Relaxed structures from a DFT study of these cases:
- ZrCl4 adsorbed on a full inhibitor layer of butanethiol (bound by BuSH → C4H9S* + ½ H2; 5.6 per nm²) on bare TiN(100)
- the reaction [C4H9S]* + ZrCl4 → Cl* + [C4H9S]ZrCl3 at a full inhibitor layer of butanethiol (bound by BuSH → C4H9S* + ½ H2; 5.6 per nm²) on bare TiN(100)
- the reaction ZrCl4 → ZrCl3* + Cl* at a full inhibitor layer of butanethiol (bound by BuSH → C4H9S* + ½ H2; 5.6 per nm²) on bare TiN(100)
- ZrCl4 adsorbed on a full inhibitor layer of butanethiol (bound by BuSH → C4H9S* + ½ H2; 5.6 per nm²), less one molecule per cell, on bare TiN(100)
- the reaction [C4H9S]* + ZrCl4 → Cl* + [C4H9S]ZrCl3* at a full inhibitor layer of butanethiol (bound by BuSH → C4H9S* + ½ H2; 5.6 per nm²), less one molecule per cell, on bare TiN(100)
- the reaction ZrCl4 → ZrCl3* + Cl* at a full inhibitor layer of butanethiol (bound by BuSH → C4H9S* + ½ H2; 5.6 per nm²), less one molecule per cell, on bare TiN(100)

They can include metastable forms and reference structures, such as a clean host or a free molecule. Learned potentials proposed many of the starting structures, and made any amorphous part.

A slab (C36Cl4H81N80S9Ti80Zr), relaxed in r2SCAN+rVV10 with the first 80 atoms held:
291
Lattice="13.3585 0 0 0 13.3585 0 0 0 30" pbc="T T F"
N 0 0 6
N 6.679 0 6
Ti 4.676 0.668 6
Ti 11.355 0.668 6
N 2.672 1.336 6
N 9.351 1.336 6
Ti 0.668 2.004 6
Ti 7.347 2.004 6
N 5.343 2.672 6
N 12.023 2.672 6
Ti 3.34 3.34 6
Ti 10.019 3.34 6
N 1.336 4.008 6
N 8.015 4.008 6
Ti 6.011 4.676 6
Ti 12.691 4.676 6
N 4.008 5.343 6
N 10.687 5.343 6
Ti 2.004 6.011 6
Ti 8.683 6.011 6
N 0 6.679 6
N 6.679 6.679 6
Ti 4.676 7.347 6
Ti 11.355 7.347 6
N 2.672 8.015 6
N 9.351 8.015 6
Ti 0.668 8.683 6
Ti 7.347 8.683 6
N 5.343 9.351 6
N 12.023 9.351 6
Ti 3.34 10.019 6
Ti 10.019 10.019 6
N 1.336 10.687 6
N 8.015 10.687 6
Ti 6.011 11.355 6
Ti 12.691 11.355 6
N 4.008 12.023 6
N 10.687 12.023 6
Ti 2.004 12.691 6
Ti 8.683 12.691 6
Ti 0 0 8.112
Ti 6.679 0 8.112
N 4.676 0.668 8.112
N 11.355 0.668 8.112
Ti 2.672 1.336 8.112
Ti 9.351 1.336 8.112
N 0.668 2.004 8.112
N 7.347 2.004 8.112
Ti 5.343 2.672 8.112
Ti 12.023 2.672 8.112
N 3.34 3.34 8.112
N 10.019 3.34 8.112
Ti 1.336 4.008 8.112
Ti 8.015 4.008 8.112
N 6.011 4.676 8.112
N 12.691 4.676 8.112
Ti 4.008 5.343 8.112
Ti 10.687 5.343 8.112
N 2.004 6.011 8.112
N 8.683 6.011 8.112
Ti 0 6.679 8.112
Ti 6.679 6.679 8.112
N 4.676 7.347 8.112
N 11.355 7.347 8.112
Ti 2.672 8.015 8.112
Ti 9.351 8.015 8.112
N 0.668 8.683 8.112
N 7.347 8.683 8.112
Ti 5.343 9.351 8.112
Ti 12.023 9.351 8.112
N 3.34 10.019 8.112
N 10.019 10.019 8.112
Ti 1.336 10.687 8.112
Ti 8.015 10.687 8.112
N 6.011 11.355 8.112
N 12.691 11.355 8.112
Ti 4.008 12.023 8.112
Ti 10.687 12.023 8.112
N 2.004 12.691 8.112
N 8.683 12.691 8.112
Ti 4.695 0.656 10.212
Ti 11.374 0.671 10.219
N 2.678 1.336 10.234
Ti 0.653 1.998 10.208
Ti 7.363 2.022 10.241
Ti 10.023 3.322 10.246
Ti 5.997 4.662 10.245
Ti 12.7 4.685 10.222
N 10.681 5.347 10.24
Ti 1.982 6.005 10.24
Ti 8.664 6.025 10.211
Ti 4.681 7.335 10.24
Ti 11.338 7.373 10.22
Ti 0.677 8.689 10.225
Ti 7.329 8.678 10.236
Ti 3.332 10.001 10.231
Ti 10.023 10.033 10.222
Ti 12.677 11.345 10.231
Ti 6.027 11.358 10.223
Ti 2.018 12.666 10.203
Ti 8.675 12.7 10.244
N 6.685 0.012 10.267
N 9.361 1.332 10.278
N 5.342 2.667 10.273
N 12.025 2.68 10.261
Ti 3.339 3.361 10.255
N 1.33 4.002 10.274
N 8.016 4.015 10.277
N 3.994 5.345 10.281
N 6.671 6.669 10.272
N 13.344 6.691 10.266
N 2.672 7.999 10.273
N 9.337 8.031 10.262
N 5.336 9.352 10.269
N 12.024 9.351 10.264
N 1.331 10.685 10.263
N 8.019 10.684 10.268
N 4.019 12.005 10.256
N 10.683 12.036 10.268
N 0.011 13.342 10.261
N 4.623 0.62 12.249
N 11.445 0.694 12.249
Ti 2.691 1.334 12.213
N 0.713 1.936 12.241
Ti 10.678 5.348 12.222
N 8.725 6.056 12.241
N 2.078 12.699 12.224
N 7.42 2.039 12.296
N 5.942 4.641 12.311
N 12.651 4.744 12.289
N 1.908 5.982 12.297
N 11.277 7.341 12.278
N 4.725 7.371 12.278
N 0.718 8.709 12.267
N 7.277 8.653 12.294
N 3.274 9.98 12.292
N 10.075 10.058 12.256
N 12.631 11.33 12.298
N 6.072 11.385 12.256
N 8.619 12.668 12.296
Ti 6.668 0.039 12.369
Ti 9.39 1.336 12.388
Ti 5.347 2.664 12.384
Ti 12.062 2.667 12.374
N 3.324 3.328 12.444
N 10.037 3.347 12.422
Ti 1.277 4 12.367
Ti 8.023 4.026 12.393
Ti 3.972 5.335 12.4
Ti 6.692 6.646 12.378
Ti 13.324 6.723 12.367
Ti 2.684 7.982 12.372
Ti 9.327 8.06 12.368
Ti 12.031 9.339 12.375
Ti 5.336 9.366 12.377
Ti 1.332 10.706 12.37
Ti 8.024 10.681 12.373
Ti 4.032 11.98 12.356
Ti 10.682 12.055 12.377
Ti 0.036 13.318 12.366
S 10.277 0.119 14.497
S 6.066 1.467 14.528
S 13.322 2.997 14.533
S 7.677 5.413 14.546
S 3.581 6.691 14.54
S 12.904 8.165 14.549
S 8.915 9.492 14.513
S 4.927 10.785 14.514
S 0.973 12.167 14.494
H 3.935 0.363 14.754
H 12.04 4.98 14.938
H 1.365 5.937 15.128
H 8.059 12.729 15.114
H 5.533 4.565 15.237
H 10.686 7.457 15.226
H 6.736 8.688 15.182
H 2.749 9.962 15.168
H 12.144 11.445 15.208
H 10.409 3.191 15.263
C 4.607 0.895 15.443
H 3.487 2.737 15.411
C 12.32 4.117 15.555
C 6.486 4.734 15.748
C 2.314 6.023 15.668
C 11.643 7.6 15.74
C 7.692 8.843 15.694
C 3.704 10.115 15.684
C 13.104 11.606 15.71
C 8.997 12.908 15.65
H 2.624 5.017 15.964
H 8.052 7.861 16.011
H 4.066 9.13 15.992
C 11.084 3.407 16.097
H 6.864 3.757 16.062
H 11.967 6.629 16.117
H 0.085 10.637 16.083
H 9.327 11.947 16.052
H 4.951 0.147 16.162
C 3.862 2.016 16.151
H 2.038 0.893 16.313
H 8.435 1.509 16.315
H 12.642 0.221 16.416
H 12.958 4.485 16.363
H 11.387 2.432 16.497
H 1.85 7.922 16.542
H 11.084 9.515 16.545
H 7.098 10.726 16.541
H 3.071 11.973 16.549
H 5.92 6.624 16.596
C 8.808 0.577 16.754
H 4.553 2.564 16.801
H 10.109 5.196 16.817
C 12.969 12.621 16.835
H 1.424 3.21 16.928
C 6.299 5.656 16.942
C 2.165 6.931 16.883
C 11.496 8.567 16.906
C 7.527 9.779 16.884
C 3.532 11.038 16.882
C 2.698 1.468 16.972
H 9.78 0.807 17.204
C 10.338 4.187 17.179
H 9.369 3.702 17.339
H 12.489 8.786 17.315
H 8.514 10.01 17.3
H 4.519 11.295 17.285
H 0.595 12.794 17.283
H 7.272 5.843 17.415
H 0.179 6.344 17.445
H 3.146 7.056 17.356
H 6.887 13.209 17.398
H 4.359 4.916 17.497
H 11.018 11.976 17.475
H 9.616 7.786 17.613
H 5.657 8.96 17.566
H 1.7 10.158 17.585
H 3.092 0.764 17.715
C 1.896 2.556 17.665
C 7.857 0.103 17.844
C 1.169 6.405 17.91
C 12.001 12.166 17.92
C 5.337 5.069 17.97
C 10.615 7.997 18.013
C 6.65 9.178 17.978
C 2.688 10.412 17.986
H 1.439 5.382 18.196
H 1.095 2.136 18.283
H 2.535 3.176 18.3
H 5.688 4.074 18.269
H 11.024 7.032 18.334
H 7.068 8.213 18.286
H 3.142 9.463 18.295
H 12.34 11.208 18.331
H 8.243 12.534 18.283
H 12.052 4.758 18.412
H 7.226 2.063 18.52
C 11.089 4.249 18.505
H 11.543 0.796 18.65
C 7.675 1.153 18.93
H 11.289 3.242 18.882
H 4.826 6.942 18.945
H 0.813 8.306 18.896
H 10.116 9.904 18.929
H 6.107 11.061 18.917
H 2.044 12.262 18.922
C 11.877 13.189 19.04
C 5.177 5.941 19.208
C 1.086 7.28 19.154
C 10.508 8.925 19.217
C 6.518 10.086 19.193
C 2.533 11.324 19.196
H 10.511 4.779 19.266
H 8.639 1.429 19.368
H 12.841 13.349 19.528
H 3.507 11.573 19.627
H 7.031 0.797 19.735
H 6.13 6.055 19.733
H 2.048 7.316 19.673
H 11.489 9.087 19.671
H 7.493 10.262 19.655
H 11.164 12.872 19.805
H 4.458 5.509 19.909
H 0.342 6.902 19.858
H 5.863 9.648 19.95
H 9.849 8.511 19.983
H 1.932 10.855 19.979
Cl 4.452 2.155 20.298
Cl 1.287 4.192 21.028
Cl 1.366 0.436 21.696
Zr 2.609 2.399 21.697
Cl 3.371 2.804 23.853

A slab (C36Cl4H81N80S9Ti80Zr), relaxed in r2SCAN+rVV10 with the first 80 atoms held:
291
Lattice="13.3585 0 0 0 13.3585 0 0 0 30" pbc="T T F"
N 0 0 6
N 6.679 0 6
Ti 4.676 0.668 6
Ti 11.355 0.668 6
N 2.672 1.336 6
N 9.351 1.336 6
Ti 0.668 2.004 6
Ti 7.347 2.004 6
N 5.343 2.672 6
N 12.023 2.672 6
Ti 3.34 3.34 6
Ti 10.019 3.34 6
N 1.336 4.008 6
N 8.015 4.008 6
Ti 6.011 4.676 6
Ti 12.691 4.676 6
N 4.008 5.343 6
N 10.687 5.343 6
Ti 2.004 6.011 6
Ti 8.683 6.011 6
N 0 6.679 6
N 6.679 6.679 6
Ti 4.676 7.347 6
Ti 11.355 7.347 6
N 2.672 8.015 6
N 9.351 8.015 6
Ti 0.668 8.683 6
Ti 7.347 8.683 6
N 5.343 9.351 6
N 12.023 9.351 6
Ti 3.34 10.019 6
Ti 10.019 10.019 6
N 1.336 10.687 6
N 8.015 10.687 6
Ti 6.011 11.355 6
Ti 12.691 11.355 6
N 4.008 12.023 6
N 10.687 12.023 6
Ti 2.004 12.691 6
Ti 8.683 12.691 6
Ti 0 0 8.112
Ti 6.679 0 8.112
N 4.676 0.668 8.112
N 11.355 0.668 8.112
Ti 2.672 1.336 8.112
Ti 9.351 1.336 8.112
N 0.668 2.004 8.112
N 7.347 2.004 8.112
Ti 5.343 2.672 8.112
Ti 12.023 2.672 8.112
N 3.34 3.34 8.112
N 10.019 3.34 8.112
Ti 1.336 4.008 8.112
Ti 8.015 4.008 8.112
N 6.011 4.676 8.112
N 12.691 4.676 8.112
Ti 4.008 5.343 8.112
Ti 10.687 5.343 8.112
N 2.004 6.011 8.112
N 8.683 6.011 8.112
Ti 0 6.679 8.112
Ti 6.679 6.679 8.112
N 4.676 7.347 8.112
N 11.355 7.347 8.112
Ti 2.672 8.015 8.112
Ti 9.351 8.015 8.112
N 0.668 8.683 8.112
N 7.347 8.683 8.112
Ti 5.343 9.351 8.112
Ti 12.023 9.351 8.112
N 3.34 10.019 8.112
N 10.019 10.019 8.112
Ti 1.336 10.687 8.112
Ti 8.015 10.687 8.112
N 6.011 11.355 8.112
N 12.691 11.355 8.112
Ti 4.008 12.023 8.112
Ti 10.687 12.023 8.112
N 2.004 12.691 8.112
N 8.683 12.691 8.112
Ti 4.675 0.646 10.219
Ti 11.373 0.672 10.233
Ti 7.366 2 10.217
Ti 3.321 3.335 10.224
Ti 5.997 4.675 10.234
Ti 12.678 4.667 10.228
Ti 1.987 6.005 10.221
Ti 8.694 6.013 10.218
Ti 4.679 7.348 10.202
Ti 11.338 7.353 10.216
Ti 0.661 8.685 10.202
Ti 7.325 8.67 10.237
Ti 3.345 10.008 10.219
Ti 10.039 10.028 10.222
N 1.335 10.692 10.246
Ti 6.032 11.362 10.219
Ti 12.675 11.371 10.233
Ti 2.013 12.712 10.223
Ti 8.682 12.685 10.235
N 0.01 0.005 10.274
N 6.685 0 10.253
N 2.667 1.341 10.258
N 9.359 1.33 10.288
N 5.343 2.664 10.262
N 12.027 2.67 10.276
Ti 10.029 3.334 10.262
N 1.323 4.001 10.256
N 8.013 4.012 10.27
N 3.996 5.342 10.265
N 10.686 5.342 10.256
N 6.681 6.666 10.267
N 13.345 6.686 10.269
N 2.669 8.009 10.255
N 9.339 8.03 10.265
N 5.34 9.358 10.263
N 12.026 9.355 10.258
N 8.02 10.672 10.267
N 4.012 12.007 10.263
N 10.684 12.032 10.268
Ti 0.657 2.002 10.437
N 8.715 6.053 12.236
N 4.709 7.365 12.207
N 0.714 8.699 12.239
Ti 1.345 10.678 12.245
N 4.681 0.623 12.255
N 11.385 0.674 12.253
N 7.38 2.031 12.267
Ti 5.358 2.658 12.288
N 3.358 3.363 12.304
N 5.921 4.638 12.27
N 12.68 4.703 12.294
N 1.955 6.033 12.254
Ti 13.33 6.745 12.328
N 11.318 7.369 12.252
N 7.26 8.636 12.28
N 3.277 9.972 12.266
N 10.081 10.052 12.266
N 12.672 11.332 12.338
N 6.072 11.371 12.262
N 8.62 12.649 12.276
N 2.053 12.67 12.302
Ti 6.669 0.006 12.434
Ti 2.727 1.322 12.358
Ti 9.331 1.278 12.386
Ti 11.98 2.674 12.448
N 9.975 3.346 12.362
Ti 8.021 4.02 12.383
Ti 1.335 4.059 12.352
Ti 3.992 5.363 12.36
Ti 10.695 5.374 12.425
Ti 6.673 6.641 12.382
Ti 2.677 7.976 12.362
Ti 9.337 8.039 12.37
Ti 5.314 9.371 12.38
Ti 12.038 9.362 12.425
Ti 8.024 10.661 12.362
Ti 4.027 11.992 12.365
Ti 10.681 12.032 12.409
Ti 0.02 13.299 12.404
N 0.688 1.998 12.585
S 7.524 5.322 14.488
S 3.81 6.952 14.537
S 8.866 9.374 14.486
S 4.839 10.816 14.504
S 6.687 1.074 14.649
S 12.924 8.586 14.629
S 10.285 13.216 14.556
Cl 1.479 4.403 14.729
Cl 10.762 5.593 14.675
Cl 3.276 1.474 14.769
Zr 0.811 1.978 14.876
S 11.851 2.652 14.876
S 0.645 12.76 14.86
H 6.697 8.449 15.049
H 2.592 10.092 15.081
H 5.33 4.509 15.16
H 8.246 12.226 15.392
H 10.79 7.958 15.516
C 6.321 4.573 15.627
C 7.625 8.646 15.599
C 3.547 10.175 15.616
H 9.75 3.376 15.707
H 11.958 11.855 15.75
H 6.667 3.555 15.811
C 9.246 12.384 15.8
H 8.026 7.678 15.91
H 3.854 9.159 15.87
H 4.935 13.294 15.868
C 11.769 8.107 15.963
H 9.684 11.397 15.961
C 5.932 0.291 16.118
H 1.045 6.461 16.107
C 12.967 11.966 16.146
C 10.607 2.902 16.187
C 3.208 6.495 16.209
H 3.342 5.415 16.282
H 12.131 7.13 16.288
H 0.045 10.971 16.253
H 6.529 12.774 16.378
H 10.34 1.889 16.474
H 6.899 10.472 16.468
H 2.894 11.955 16.641
H 5.853 6.371 16.685
C 1.835 6.865 16.74
H 1.702 7.95 16.746
C 7.37 9.541 16.801
H 8.694 0.763 16.936
H 5.3 2.155 16.942
C 6.287 5.394 16.909
H 3.954 6.949 16.87
H 11.202 9.97 16.895
C 3.397 11.011 16.88
C 9.223 13.177 17.099
H 11.105 4.755 17.162
H 7.317 5.591 17.222
C 11.627 9.003 17.176
H 12.495 0.351 17.292
C 5.906 1.301 17.256
Cl 1.098 2.35 17.28
H 8.327 9.814 17.254
H 4.39 11.271 17.263
H 10.253 0.078 17.371
H 6.921 1.683 17.403
C 11.162 3.684 17.373
H 5.523 8.623 17.414
C 13.009 12.754 17.439
H 12.215 3.436 17.506
H 12.603 9.202 17.63
H 1.623 10.016 17.591
H 4.537 4.434 17.745
H 9.716 8.198 17.743
H 0.687 13.021 17.663
H 8.41 3.394 17.821
H 3.319 0.465 17.869
C 6.5 8.863 17.852
C 2.629 10.252 17.96
H 7.56 12.181 18.045
C 5.543 4.728 18.062
H 1.936 5.219 18.112
H 6.953 7.905 18.125
H 3.122 9.286 18.129
H 12.94 6.007 18.202
C 1.72 6.293 18.154
C 10.712 8.305 18.187
H 6.057 3.802 18.332
H 11.076 7.285 18.344
C 8.597 12.435 18.272
H 9.113 11.479 18.407
H 11.374 11.773 18.451
C 5.352 0.762 18.58
H 8.918 4.913 18.553
C 12.417 12.041 18.646
C 3.848 0.942 18.696
H 3.587 2.001 18.664
C 10.412 3.357 18.664
C 8.966 3.825 18.658
H 5.624 13.065 18.697
H 10.455 2.276 18.839
C 0.358 6.498 18.793
H 2.497 6.74 18.786
H 12.945 11.098 18.816
H 0.108 7.559 18.867
H 5.844 10.664 18.877
H 4.936 6.562 19.058
C 6.311 9.703 19.107
H 2.014 11.959 19.148
C 5.456 5.628 19.288
C 2.532 11.008 19.276
H 8.201 0.86 19.438
H 5.838 1.287 19.409
H 10.206 10.017 19.436
H 10.946 3.824 19.499
C 10.612 9.008 19.533
H 3.459 0.528 19.629
H 8.444 3.553 19.578
H 7.272 9.912 19.585
C 8.663 13.237 19.563
H 12.003 0.51 19.738
H 6.454 5.889 19.652
H 3.526 11.227 19.675
H 0.323 6.076 19.8
H 5.678 9.193 19.836
H 9.698 0.037 19.873
C 12.507 12.911 19.892
H 11.595 9.097 20.003
H 1.99 10.428 20.027
H 4.919 5.139 20.103
H 0.19 13.136 20.135
H 9.965 8.456 20.218
H 8.144 12.727 20.377
H 12.055 12.424 20.759

A slab (C36Cl4H81N80S9Ti80Zr), relaxed in r2SCAN+rVV10 with the first 80 atoms held:
291
Lattice="13.3585 0 0 0 13.3585 0 0 0 30" pbc="T T F"
N 0 0 6
N 6.679 0 6
Ti 4.676 0.668 6
Ti 11.355 0.668 6
N 2.672 1.336 6
N 9.351 1.336 6
Ti 0.668 2.004 6
Ti 7.347 2.004 6
N 5.343 2.672 6
N 12.023 2.672 6
Ti 3.34 3.34 6
Ti 10.019 3.34 6
N 1.336 4.008 6
N 8.015 4.008 6
Ti 6.011 4.676 6
Ti 12.691 4.676 6
N 4.008 5.343 6
N 10.687 5.343 6
Ti 2.004 6.011 6
Ti 8.683 6.011 6
N 0 6.679 6
N 6.679 6.679 6
Ti 4.676 7.347 6
Ti 11.355 7.347 6
N 2.672 8.015 6
N 9.351 8.015 6
Ti 0.668 8.683 6
Ti 7.347 8.683 6
N 5.343 9.351 6
N 12.023 9.351 6
Ti 3.34 10.019 6
Ti 10.019 10.019 6
N 1.336 10.687 6
N 8.015 10.687 6
Ti 6.011 11.355 6
Ti 12.691 11.355 6
N 4.008 12.023 6
N 10.687 12.023 6
Ti 2.004 12.691 6
Ti 8.683 12.691 6
Ti 0 0 8.112
Ti 6.679 0 8.112
N 4.676 0.668 8.112
N 11.355 0.668 8.112
Ti 2.672 1.336 8.112
Ti 9.351 1.336 8.112
N 0.668 2.004 8.112
N 7.347 2.004 8.112
Ti 5.343 2.672 8.112
Ti 12.023 2.672 8.112
N 3.34 3.34 8.112
N 10.019 3.34 8.112
Ti 1.336 4.008 8.112
Ti 8.015 4.008 8.112
N 6.011 4.676 8.112
N 12.691 4.676 8.112
Ti 4.008 5.343 8.112
Ti 10.687 5.343 8.112
N 2.004 6.011 8.112
N 8.683 6.011 8.112
Ti 0 6.679 8.112
Ti 6.679 6.679 8.112
N 4.676 7.347 8.112
N 11.355 7.347 8.112
Ti 2.672 8.015 8.112
Ti 9.351 8.015 8.112
N 0.668 8.683 8.112
N 7.347 8.683 8.112
Ti 5.343 9.351 8.112
Ti 12.023 9.351 8.112
N 3.34 10.019 8.112
N 10.019 10.019 8.112
Ti 1.336 10.687 8.112
Ti 8.015 10.687 8.112
N 6.011 11.355 8.112
N 12.691 11.355 8.112
Ti 4.008 12.023 8.112
Ti 10.687 12.023 8.112
N 2.004 12.691 8.112
N 8.683 12.691 8.112
Ti 4.691 0.666 10.202
N 2.66 1.334 10.231
Ti 0.626 1.999 10.214
Ti 7.357 2.012 10.24
N 12.008 2.673 10.246
Ti 10.012 3.306 10.246
Ti 3.343 3.354 10.231
N 1.328 4.008 10.237
Ti 5.993 4.662 10.223
Ti 12.68 4.677 10.221
N 10.677 5.342 10.238
Ti 1.993 6.028 10.215
Ti 8.675 6.03 10.212
Ti 4.699 7.355 10.239
Ti 11.352 7.367 10.214
Ti 0.687 8.699 10.219
Ti 7.34 8.683 10.235
Ti 3.336 9.993 10.223
Ti 10.03 10.025 10.226
N 1.344 10.683 10.25
Ti 6.034 11.339 10.231
N 4.012 12.01 10.246
Ti 1.984 12.661 10.211
N 13.354 13.353 10.247
N 6.685 0.003 10.277
Ti 11.353 0.668 10.257
N 9.351 1.326 10.274
N 5.338 2.665 10.256
N 8.011 4.015 10.271
N 3.997 5.352 10.26
N 6.677 6.669 10.271
N 13.349 6.687 10.259
N 2.684 8.002 10.281
N 9.347 8.026 10.255
N 12.035 9.35 10.276
N 5.347 9.352 10.256
N 8.029 10.689 10.295
Ti 12.712 11.344 10.254
N 10.699 12.024 10.271
Ti 8.691 12.701 10.283
N 4.589 0.619 12.213
Ti 2.661 1.344 12.209
Ti 1.311 4.008 12.231
Ti 10.678 5.355 12.226
N 8.728 6.052 12.247
N 0.732 8.699 12.23
N 10.084 10.036 12.248
Ti 3.997 12.005 12.248
Ti 0.034 0.006 12.318
N 0.671 2.022 12.303
N 7.384 2.043 12.285
N 5.927 4.635 12.273
N 12.681 4.706 12.341
N 1.917 5.99 12.255
N 11.288 7.33 12.268
N 4.735 7.379 12.293
N 7.308 8.647 12.275
N 3.355 10 12.268
N 12.747 11.33 12.348
N 6.04 11.387 12.293
N 2.021 12.699 12.283
Ti 6.648 0.037 12.369
N 11.368 0.667 12.354
Ti 9.349 1.309 12.422
Ti 5.31 2.663 12.362
Ti 12.006 2.683 12.364
N 3.316 3.333 12.416
N 9.998 3.357 12.355
Ti 8.002 4.02 12.376
Ti 3.991 5.327 12.374
Ti 6.693 6.653 12.371
Ti 13.343 6.685 12.375
Ti 2.699 7.976 12.382
Ti 9.35 8.038 12.41
Ti 12.061 9.308 12.38
Ti 8.034 10.673 12.388
Ti 10.729 12.02 12.366
N 8.674 12.675 12.415
Ti 5.36 9.366 12.486
Ti 1.354 10.677 12.543
S 5.913 1.464 14.459
S 7.603 5.37 14.508
S 3.586 6.484 14.517
S 13.046 7.987 14.502
S 9.154 9.207 14.558
H 3.653 0.582 14.717
H 11.02 5.078 14.714
S 5.498 10.244 14.721
Cl 0.455 0.287 14.814
S 2.023 10.698 14.795
Cl 11.094 11.832 14.843
S 12.086 2.982 14.861
H 9.815 3.784 14.86
H 1.388 5.584 14.966
S 9.352 1.232 15.06
H 5.476 4.486 15.234
H 7.509 13.048 15.211
C 10.752 4.159 15.262
H 10.915 7.213 15.336
C 4.512 0.76 15.382
C 2.34 5.605 15.512
H 7.23 8.15 15.547
H 2.678 4.572 15.643
C 6.46 4.603 15.699
H 3.761 8.944 15.72
H 4.831 13.132 15.734
C 11.923 7.296 15.756
H 13.186 10.662 15.813
H 6.849 3.601 15.896
C 8.231 8.401 15.9
C 8.304 13.332 15.901
Zr 11.671 0.681 16.031
H 12.291 6.294 15.978
H 8.737 7.454 16.11
C 4.745 9.264 16.06
H 8.913 12.452 16.092
H 3.628 2.557 16.179
H 5.342 8.364 16.223
C 0.844 10.534 16.181
H 0.952 9.488 16.473
C 4.127 1.654 16.553
C 10.607 4.493 16.739
H 1.802 7.307 16.694
H 10.118 5.472 16.788
H 5.871 6.362 16.784
H 11.528 9.147 16.774
H 7.096 1.408 16.944
C 2.173 6.289 16.861
H 7.617 10.191 16.899
H 5.039 1.996 17.05
C 6.365 5.405 16.986
C 11.927 8.155 17.016
H 2.296 0.669 17.101
H 8.799 3.389 17.104
C 8.196 9.292 17.133
H 4.131 11.029 17.103
C 7.742 0.558 17.185
H 11.593 4.608 17.198
H 0.806 12.454 17.171
H 7.373 5.641 17.345
H 3.158 6.392 17.33
H 12.962 8.307 17.334
C 4.621 10.077 17.335
H 0.243 5.478 17.361
H 9.21 9.636 17.366
C 1.122 11.429 17.378
H 6.151 12.483 17.388
C 3.241 0.95 17.571
H 10.244 2.538 17.596
C 9.778 3.529 17.572
H 2.195 11.483 17.576
Cl 13.004 1.802 17.745
H 4.601 4.407 17.72
H 5.611 10.327 17.723
H 8.559 0.943 17.798
C 1.243 5.536 17.802
H 3.73 0.017 17.877
H 1.578 4.499 17.895
H 10.122 7.369 17.889
Cl 10.791 12.82 17.932
H 2.805 9.165 18.025
C 6.977 12.877 17.988
C 5.608 4.653 18.076
H 6.587 8.253 18.128
C 11.158 7.552 18.185
H 7.646 12.035 18.185
H 6.108 3.694 18.26
H 11.58 6.575 18.437
C 7.606 8.582 18.351
C 3.821 9.334 18.398
H 12.702 10.749 18.372
H 2.454 2.73 18.518
H 8.174 7.665 18.545
H 4.253 8.338 18.548
C 0.393 10.925 18.621
C 2.967 1.809 18.797
H 0.809 9.953 18.913
C 9.626 4.02 19.004
H 9.16 5.01 19.033
H 5.818 0.947 19.139
H 0.834 7.223 19.105
C 1.173 6.185 19.177
H 4.995 6.385 19.231
H 10.812 9.447 19.189
C 6.454 0.074 19.305
H 3.895 2.082 19.306
C 5.519 5.437 19.378
C 11.188 8.446 19.417
H 2.327 1.287 19.51
H 10.599 4.095 19.495
H 6.982 10.333 19.476
H 0.002 12.853 19.517
H 9.006 3.339 19.592
C 7.604 9.446 19.606
H 3.422 11.104 19.581
H 2.157 6.193 19.653
C 3.775 10.08 19.724
H 0.485 5.653 19.838
H 6.515 5.669 19.763
H 12.207 8.561 19.794
C 0.471 11.904 19.783
H 5.862 12.692 19.849
H 8.611 9.788 19.851
H 7.28 0.382 19.95
H 4.983 4.876 20.146
H 1.508 12.109 20.062
H 10.579 8.031 20.223
H 4.766 10.134 20.177
H 3.105 9.595 20.438
H 7.218 8.893 20.465
H 13.319 11.512 20.665
